Relaxed crystal structures

PbSn2GeTe4 (Cm), relaxed in r2SCAN+rVV10:
{"group": "Cm", "cell": {"a": 7.833, "b": 4.418, "c": 14.77, "beta": 100.9}, "sites": [["Pb", "2a", 0.983, 0, 0], ["Sn", "2a", 0.7269, 0, 0.2608], ["Ge", "2a", 0.4546, 0, 0.4997], ["Sn", "2a", 0.2203, 0, 0.7383], ["Te", "2a", 0.378, 0, 0.1309], ["Te", "2a", 0.1245, 0, 0.3838], ["Te", "2a", 0.8687, 0, 0.6094], ["Te", "2a", 0.6231, 0, 0.8623]]}

Pb2SnGeTe4 (Cm), relaxed in r2SCAN+rVV10:
{"group": "Cm", "cell": {"a": 7.839, "b": 4.447, "c": 14.889, "beta": 100.57}, "sites": [["Sn", "2a", 0.975, 0, 0], ["Pb", "2a", 0.7247, 0, 0.2574], ["Ge", "2a", 0.4534, 0, 0.5], ["Pb", "2a", 0.2216, 0, 0.7432], ["Te", "2a", 0.3681, 0, 0.1224], ["Te", "2a", 0.121, 0, 0.3877], ["Te", "2a", 0.864, 0, 0.6086], ["Te", "2a", 0.6193, 0, 0.8739]]}

PbSn2GeTe4 (Cm), relaxed in r2SCAN+rVV10:
{"group": "Cm", "cell": {"a": 12.611, "b": 8.861, "c": 4.491, "beta": 91.17}, "sites": [["Ge", "2a", 0.015, 0, 0.94], ["Pb", "2a", 0.511, 0, 0.9669], ["Sn", "4b", 0.2591, 0.2518, 0.4733], ["Te", "2a", 0.2432, 0, 0.0017], ["Te", "2a", 0.7587, 0, 0.002], ["Te", "4b", 0.0026, 0.2348, 0.5062]]}

PbSn2GeTe4 (Pm), relaxed in r2SCAN+rVV10:
{"group": "Pm", "cell": {"a": 12.213, "b": 4.391, "c": 4.724, "beta": 89.53}, "sites": [["Ge", "1a", 0.133, 0, 0.1], ["Pb", "1b", 0.3893, 0.5, 0.5658], ["Sn", "1b", 0.8925, 0.5, 0.8833], ["Sn", "1a", 0.6305, 0, 0.3919], ["Te", "1a", 0.3537, 0, 0.0121], ["Te", "1b", 0.1406, 0.5, 0.4787], ["Te", "1b", 0.6481, 0.5, 0.9686], ["Te", "1a", 0.8662, 0, 0.4607]]}

PbSn2GeTe4 (Cm), relaxed in r2SCAN+rVV10:
{"group": "Cm", "cell": {"a": 14.975, "b": 4.425, "c": 7.703, "beta": 99.61}, "sites": [["Ge", "2a", 0.024, 0, 0.008], ["Sn", "2a", 0.2621, 0, 0.7525], ["Pb", "2a", 0.5129, 0, 0.4964], ["Sn", "2a", 0.7699, 0, 0.2436], ["Te", "2a", 0.1288, 0, 0.3467], ["Te", "2a", 0.3831, 0, 0.1043], ["Te", "2a", 0.6217, 0, 0.8799], ["Te", "2a", 0.8733, 0, 0.6203]]}
